Relaxed structures from a DFT study of these cases:
- the reaction O-H* + HfCp(NMe2)3 → O-Hf(C5H5)(NMe2)2* + HNMe2 (HfCp(NMe2)3 = (cyclopentadienyl)tris(dimethylamido)hafnium) at a full inhibitor layer of bis(dimethylamino)dimethylsilane (bound by SiMe2(NMe2)2 + H* → SiC4H12N* + C2H7N; 2.1 per nm²) on amorphous SiO2 with 4.1 OH per nm²
- the reaction O-[C4H12NSi]* + HfCp(NMe2)3 → O-Hf(C5H5)(NMe2)2* + [C4H12NSi]NMe2 (HfCp(NMe2)3 = (cyclopentadienyl)tris(dimethylamido)hafnium) at a full inhibitor layer of bis(dimethylamino)dimethylsilane (bound by SiMe2(NMe2)2 + H* → SiC4H12N* + C2H7N; 2.1 per nm²) on amorphous SiO2 with 4.1 OH per nm²
- (cyclopentadienyl)tris(dimethylamido)hafnium adsorbed on a full inhibitor layer of bis(dimethylamino)dimethylsilane (bound by SiMe2(NMe2)2 + H* → SiC4H12N* + C2H7N; 2.1 per nm²) on amorphous SiO2 with 4.1 OH per nm²
- the reaction O-[C4H12NSi]* + HfCp(NMe2)3 → O-Hf(C5H5)(NMe2)2* + [C4H12NSi]NMe2 (HfCp(NMe2)3 = (cyclopentadienyl)tris(dimethylamido)hafnium) at a full inhibitor layer of bis(dimethylamino)dimethylsilane (bound by SiMe2(NMe2)2 + H* → SiC4H12N* + C2H7N; 2.1 per nm²), less one molecule per cell, on amorphous SiO2 with 4.1 OH per nm²
- the reaction O-H* + HfCp(NMe2)3 → O-Hf(C5H5)(NMe2)2* + HNMe2 (HfCp(NMe2)3 = (cyclopentadienyl)tris(dimethylamido)hafnium) at a full inhibitor layer of bis(dimethylamino)dimethylsilane (bound by SiMe2(NMe2)2 + H* → SiC4H12N* + C2H7N; 2.1 per nm²), less one molecule per cell, on amorphous SiO2 with 4.1 OH per nm²
- (cyclopentadienyl)tris(dimethylamido)hafnium adsorbed on a full inhibitor layer of bis(dimethylamino)dimethylsilane (bound by SiMe2(NMe2)2 + H* → SiC4H12N* + C2H7N; 2.1 per nm²), less one molecule per cell, on amorphous SiO2 with 4.1 OH per nm²

They can include metastable forms and reference structures, such as a clean host or a free molecule. Learned potentials proposed many of the starting structures, and made any amorphous part.

A slab (C8H34N2O60Si31), relaxed in r2SCAN+rVV10 with the first 34 atoms held:
135
Lattice="12.0481 0 0 -0.1842 12.0409 0 0 0 27.5" pbc="T T F"
H 6.495 8.504 6
H 1.397 2.37 6.221
H 5.891 4.253 6.189
H 11.44 11.547 6.235
O 0.269 11.591 6.618
O 0.771 2.226 6.933
O 8.161 3.645 7.092
H 10.633 4.226 7.212
Si 6.606 3.958 7.436
Si 6.571 8.685 7.449
Si 0.771 0.764 7.654
O 7.192 10.182 7.743
H 2.94 4.14 7.884
Si 9.444 3.98 8.027
O 5.941 2.668 8.148
O 7.549 7.546 8.092
O 5.076 8.57 8.086
O 2.237 0.405 8.21
O 6.488 5.182 8.481
O 9.145 0.083 8.704
O 11.695 0.874 8.784
O 9.067 5.368 8.81
O 3.884 10.753 8.875
O 9.703 2.679 8.951
Si 7.654 6.183 8.968
Si 7.948 10.878 9
Si 3.326 0.06 9.347
Si 10.2 1.178 9.301
Si 4.285 9.267 9.312
O 8.806 9.659 9.647
O 2.968 8.441 9.835
O 6.863 11.426 10.101
O 5.329 9.28 10.562
O 2.308 11.819 10.685
Si 3.018 4.295 9.33
O 3.01 5.889 9.473
O 4.473 1.164 9.662
Si 5.365 2.515 9.663
O 4.388 3.748 9.991
O 1.811 3.581 10.144
O 7.318 6.455 10.525
Si 2.847 7.025 10.578
O 6.557 2.634 10.772
O 10.342 1.075 10.899
Si 9.186 9.486 11.224
O 1.401 6.802 11.282
O 11.742 3.254 11.54
O 10.658 10.032 11.522
O 4.129 7.036 11.585
Si 1.312 3.306 11.663
O 9.008 7.972 11.736
Si 7.086 11.492 11.707
O 9.068 3.159 11.839
Si 10.489 2.317 11.924
Si 4.967 8.404 11.92
O 7.964 0.86 12.022
Si 7.601 2.423 11.992
Si 7.666 7.09 11.965
Si 2.004 0.281 12.141
O 8.143 10.351 12.109
O 1.971 1.918 12.217
O 0.315 11.814 12.356
O 6.403 7.964 12.518
O 1.703 4.58 12.622
Si 1.164 6.121 12.742
O 5.839 11.366 12.725
Si 11.413 10.611 12.831
O 3.992 9.257 12.877
O 7.968 5.972 13.07
O 11.703 6.119 13.345
O 2.738 11.604 13.268
O 10.769 1.802 13.409
O 0.241 9.355 13.351
O 7.064 2.786 13.472
H 9.305 3.863 13.571
O 1.933 7.172 13.732
H 5.023 5.619 13.776
O 10.369 11.247 13.915
Si 3.365 10.277 13.973
Si 1.136 8.466 14.37
H 7.982 10.416 14.42
Si 5.936 11.343 14.386
Si 10.298 0.718 14.526
O 9.311 4.215 14.472
Si 8.572 5.662 14.542
H 4.818 4.11 14.661
C 4.742 5.196 14.744
O 8.725 1.025 14.758
Si 7.364 1.909 14.846
O 6.184 0.809 14.939
H 0.98 2.639 14.876
H 3.697 5.466 14.915
Si 11.308 6.449 14.918
O 2.282 9.479 14.893
O 7.139 10.391 14.883
O 4.553 10.737 14.946
O 9.717 6.742 14.967
H 2.363 3.702 15.15
H 6 8.221 15.278
O 0.082 7.787 15.401
C 1.593 3.111 15.646
O 7.431 5.601 15.666
O 11.156 0.855 15.864
O 11.713 5.222 15.855
H 7.486 3.755 16.101
Si 5.824 5.901 16.074
H 2.092 2.311 16.198
O 7.266 2.815 16.162
C 5.656 7.737 16.194
H 11.167 1.731 16.355
H 4.612 8.017 16.351
Si 0.516 4.143 16.743
H 4.164 3.689 16.915
H 6.241 8.166 17.01
H 9.708 4.268 17.101
N 11.387 3.058 17.466
N 5.538 5.132 17.573
H 2.246 5.701 17.584
C 4.807 3.897 17.77
H 5.478 3.04 17.902
C 10.093 3.607 17.875
H 9.373 2.796 18.013
C 1.445 5.106 18.032
H 0.854 1.788 18.213
C 11.935 2.193 18.517
H 0.771 5.793 18.549
H 6.929 6.386 18.533
H 11.264 1.347 18.686
H 4.171 3.976 18.66
C 6.377 5.461 18.71
H 10.163 4.169 18.817
H 1.903 4.456 18.78
H 7.11 4.666 18.913
H 0.013 2.728 19.467
H 5.775 5.597 19.616

A slab (C19H57HfN5O60Si31), relaxed in r2SCAN+rVV10 with the first 34 atoms held:
173
Lattice="12.0481 0 0 -0.1842 12.0409 0 0 0 30" pbc="T T F"
H 6.495 8.504 6
H 1.397 2.37 6.221
H 5.891 4.253 6.189
H 11.44 11.547 6.236
O 0.269 11.591 6.618
O 0.771 2.226 6.933
O 8.161 3.645 7.092
H 10.633 4.226 7.212
Si 6.606 3.958 7.436
Si 6.571 8.685 7.449
Si 0.771 0.764 7.654
O 7.192 10.182 7.744
H 2.94 4.14 7.884
Si 9.444 3.98 8.027
O 5.941 2.668 8.148
O 7.549 7.546 8.092
O 5.076 8.57 8.086
O 2.237 0.405 8.21
O 6.488 5.182 8.481
O 9.145 0.083 8.704
O 11.695 0.874 8.784
O 9.067 5.368 8.81
O 3.884 10.753 8.875
O 9.703 2.679 8.951
Si 7.654 6.183 8.968
Si 7.948 10.878 9.001
Si 3.326 0.06 9.346
Si 10.2 1.178 9.301
Si 4.285 9.267 9.312
O 8.806 9.659 9.647
O 2.968 8.441 9.835
O 6.863 11.426 10.101
O 5.329 9.28 10.562
O 2.308 11.819 10.685
Si 3.005 4.311 9.345
O 2.953 5.9 9.538
O 4.473 1.17 9.668
Si 5.37 2.523 9.672
O 4.388 3.759 9.985
O 1.803 3.597 10.17
O 7.332 6.459 10.527
Si 2.811 7.048 10.642
O 6.565 2.648 10.793
O 10.377 1.086 10.897
Si 9.227 9.481 11.198
O 1.403 6.82 11.435
O 10.731 10.003 11.353
O 11.775 3.264 11.634
O 4.119 7.063 11.622
Si 1.347 3.341 11.707
O 9.041 7.975 11.734
Si 7.129 11.494 11.701
O 9.116 3.157 11.859
Si 4.978 8.42 11.925
O 8.009 0.864 11.988
Si 10.527 2.296 11.96
Si 7.644 2.427 11.992
Si 7.69 7.102 11.96
Si 2.039 0.327 12.132
O 8.194 10.354 12.09
O 2.032 1.955 12.226
O 0.341 11.877 12.326
O 6.426 7.983 12.502
O 1.77 4.594 12.676
Si 11.486 10.59 12.656
O 5.904 11.377 12.746
Si 1.227 6.12 12.92
O 4.027 9.309 12.876
O 7.996 5.989 13.072
O 0.43 9.383 13.079
O 2.809 11.692 13.25
O 10.789 1.726 13.435
O 7.148 2.75 13.499
H 9.46 3.931 13.653
O 11.858 6.011 13.726
O 10.335 11.114 13.679
O 2.001 7.236 13.843
Si 3.416 10.359 13.952
H 5.147 4.958 14.139
Si 1.181 8.596 14.279
H 7.971 10.276 14.314
Si 10.339 0.522 14.446
Si 6.002 11.337 14.403
O 9.411 4.317 14.537
Si 8.635 5.747 14.544
O 8.795 0.915 14.757
Si 7.473 1.854 14.85
H 5.641 7.962 14.755
H 0.709 2.601 14.872
O 9.718 6.893 14.934
O 2.285 9.624 14.855
O 7.196 10.362 14.88
O 6.265 0.791 14.993
O 4.598 10.773 14.952
H 2.336 3.233 15.125
C 4.861 4.886 15.194
Si 11.323 6.685 15.163
H 3.812 5.179 15.275
O 0.001 8.154 15.277
H 4.948 3.837 15.484
C 1.342 3.156 15.57
O 11.246 0.336 15.727
H 0.926 4.159 15.671
O 7.494 5.659 15.674
C 5.541 7.786 15.825
H 7.73 3.705 16.032
H 4.511 8.022 16.104
H 1.784 0.011 16.183
O 7.461 2.785 16.159
Si 5.938 6.025 16.195
H 6.202 8.498 16.32
H 10.883 3.362 16.434
H 11.445 0.979 16.51
H 3.309 0.823 16.563
O 11.64 5.948 16.553
C 2.299 0.615 16.932
H 2.196 8.425 16.896
Si 1.435 2.245 17.181
H 0.685 10.24 17.206
H 2.278 4.946 17.283
C 10.772 2.918 17.421
H 8.675 6.148 17.424
H 9.784 2.448 17.475
H 9.316 8.75 17.505
H 3.888 4.277 17.56
N 11.807 1.912 17.657
H 2.409 0.011 17.834
H 6.184 3.715 17.826
N 5.873 5.798 17.891
H 2.072 6.975 17.908
C 1.931 8.063 17.894
C 2.9 4.415 18.003
H 10.797 3.732 18.155
C 0.381 9.853 18.185
C 9.095 6.67 18.266
C 9.43 8.041 18.313
N 0.57 8.43 18.259
H 11.386 10.124 18.33
N 2.277 3.16 18.372
H 5.448 7.806 18.363
C 6.185 4.54 18.537
Hf 11.566 6.742 18.463
H 2.665 8.481 18.6
H 10.607 0.674 18.86
C 11.58 1.177 18.897
H 3.016 5.056 18.883
C 5.689 6.866 18.855
H 0.987 10.371 18.946
H 0.299 0.414 19.026
H 7.17 4.568 19.023
H 4.006 2.168 19.136
H 5.444 4.317 19.316
C 2.994 2.482 19.435
C 9.411 6.097 19.521
H 4.866 6.621 19.541
H 6.592 7.023 19.461
C 9.954 8.309 19.605
H 2.452 1.594 19.767
H 11.595 1.832 19.775
H 9.286 5.059 19.793
N 0.594 5.75 19.908
H 11.383 4.061 19.996
H 10.319 9.26 19.961
H 3.1 3.146 20.303
H 1.981 7.293 20.304
C 9.936 7.113 20.352
C 0.116 4.556 20.571
H 0.924 3.824 20.7
C 1.592 6.38 20.75
H 2.441 5.704 20.94
H 10.299 6.986 21.361
H 11.754 4.782 21.571
H 1.174 6.643 21.736

A slab (C13H39HfN3O60Si30), relaxed in r2SCAN+rVV10 with the first 34 atoms held:
146
Lattice="12.0481 0 0 -0.1842 12.0409 0 0 0 30" pbc="T T F"
H 6.495 8.504 6
H 1.397 2.37 6.221
H 5.891 4.253 6.189
H 11.44 11.547 6.235
O 0.269 11.591 6.618
O 0.771 2.226 6.933
O 8.161 3.645 7.092
H 10.633 4.226 7.212
Si 6.606 3.958 7.436
Si 6.571 8.685 7.449
Si 0.771 0.764 7.654
O 7.192 10.182 7.744
H 2.94 4.14 7.884
Si 9.444 3.98 8.027
O 5.941 2.668 8.148
O 7.549 7.546 8.092
O 5.076 8.57 8.086
O 2.237 0.405 8.21
O 6.488 5.182 8.481
O 9.145 0.083 8.704
O 11.695 0.874 8.784
O 9.067 5.368 8.81
O 3.884 10.753 8.875
O 9.703 2.679 8.951
Si 7.654 6.183 8.968
Si 7.948 10.878 9.001
Si 3.326 0.06 9.346
Si 10.2 1.178 9.301
Si 4.285 9.267 9.312
O 8.806 9.659 9.647
O 2.968 8.441 9.835
O 6.863 11.426 10.101
O 5.329 9.28 10.562
O 2.308 11.819 10.685
Si 3.022 4.299 9.331
O 3.01 5.893 9.481
O 4.473 1.164 9.662
Si 5.368 2.514 9.665
O 4.391 3.747 9.992
O 1.811 3.591 10.143
O 7.309 6.461 10.52
Si 2.842 7.028 10.587
O 6.562 2.627 10.775
O 10.345 1.077 10.9
Si 9.188 9.48 11.221
O 1.399 6.808 11.297
O 11.747 3.254 11.542
O 10.662 10.03 11.5
O 4.125 7.042 11.595
Si 1.316 3.316 11.662
O 9.006 7.967 11.736
Si 7.09 11.487 11.707
O 9.076 3.156 11.841
Si 10.496 2.316 11.929
Si 4.964 8.41 11.924
O 7.972 0.852 12.028
Si 7.612 2.417 11.992
Si 7.659 7.09 11.962
Si 2.002 0.291 12.135
O 8.145 10.343 12.107
O 1.984 1.928 12.207
O 0.307 11.84 12.342
O 6.4 7.969 12.52
O 1.699 4.588 12.626
O 5.843 11.356 12.725
Si 1.155 6.129 12.758
Si 11.414 10.622 12.805
O 3.987 9.267 12.876
O 7.945 5.953 13.053
O 0.272 9.38 13.306
O 2.73 11.615 13.269
O 10.78 1.813 13.421
O 11.695 6.123 13.361
O 7.083 2.772 13.476
H 9.332 3.874 13.613
H 5.035 5.53 13.722
O 1.922 7.18 13.751
O 10.354 11.245 13.879
Si 3.36 10.287 13.973
Si 1.127 8.49 14.359
H 7.981 10.381 14.434
Si 5.943 11.326 14.385
Si 10.331 0.711 14.532
O 9.297 4.24 14.507
Si 8.551 5.685 14.534
H 4.962 3.994 14.575
C 4.782 5.065 14.679
O 8.762 1.03 14.799
Si 7.386 1.897 14.848
H 1.003 3.398 14.776
H 3.713 5.223 14.836
O 6.215 0.79 14.938
H 1.639 1.753 14.9
Si 11.265 6.5 14.921
O 9.671 6.804 14.915
O 2.275 9.495 14.896
O 7.13 10.355 14.882
O 4.549 10.745 14.946
H 5.838 8.155 15.201
C 1.586 2.726 15.407
O 0.032 7.858 15.372
H 2.612 3.113 15.466
O 7.412 5.641 15.662
O 11.199 0.785 15.862
O 11.653 5.313 15.912
Si 5.783 5.848 16.031
H 7.469 3.752 16.105
C 5.5 7.673 16.12
H 11.757 1.565 16.186
O 7.249 2.812 16.155
H 4.438 7.896 16.246
H 2.14 5.535 16.507
N 0.96 2.582 16.719
H 4.455 3.426 16.783
H 6.041 8.157 16.936
H 1.641 0.603 17.039
H 9.365 2.617 17.162
H 2.006 7.083 17.35
C 1.699 1.596 17.505
Hf -0.038 4.249 17.518
N 5.516 5.074 17.531
C 2.228 6.015 17.489
H 2.76 1.864 17.588
C 4.829 3.815 17.729
H 9.053 5.214 17.781
H 3.275 5.918 17.793
C 9.84 3.137 17.979
H 5.5 3.057 18.15
C 9.672 4.504 18.311
H 3.974 3.936 18.41
H 1.297 1.519 18.516
N 1.322 5.408 18.462
H 6.607 6.536 18.58
C 6.063 5.608 18.762
H 11.073 1.541 18.901
C 10.746 2.57 18.905
H 6.758 4.897 19.228
C 10.492 4.784 19.431
H 5.268 5.823 19.491
C 11.155 3.584 19.797
C 1.571 5.947 19.777
H 1.443 7.039 19.793
H 10.605 5.745 19.908
H 2.602 5.74 20.101
H 0.897 5.515 20.515
H 11.857 3.469 20.61
